Relaxed crystal structures

Mn4FeCo7Zn8 (P1), relaxed in r2SCAN:
{"group": "P1", "cell": {"a": 6.345, "b": 6.329, "c": 6.322, "alpha": 89.75, "beta": 89.98, "gamma": 89.8}, "sites": [["Fe", "1a", 0.0655, 0.0666, 0.0665], ["Co", "1a", 0.4349, 0.936, 0.5682], ["Co", "1a", 0.9318, 0.5656, 0.4316], ["Co", "1a", 0.5645, 0.4368, 0.9304], ["Co", "1a", 0.8133, 0.3204, 0.1886], ["Co", "1a", 0.6819, 0.6813, 0.685], ["Co", "1a", 0.3171, 0.1852, 0.8115], ["Co", "1a", 0.184, 0.8195, 0.3133], ["Mn", "1a", 0.1227, 0.2066, 0.4575], ["Mn", "1a", 0.3727, 0.7963, 0.9533], ["Mn", "1a", 0.8735, 0.7016, 0.0441], ["Mn", "1a", 0.6241, 0.2956, 0.5459], ["Zn", "1a", 0.4502, 0.1265, 0.2032], ["Zn", "1a", 0.201, 0.4545, 0.125], ["Zn", "1a", 0.9504, 0.3746, 0.7968], ["Zn", "1a", 0.7976, 0.9542, 0.3735], ["Zn", "1a", 0.0469, 0.8724, 0.7017], ["Zn", "1a", 0.6991, 0.0459, 0.8766], ["Zn", "1a", 0.5466, 0.6278, 0.2958], ["Zn", "1a", 0.297, 0.548, 0.6228]]}
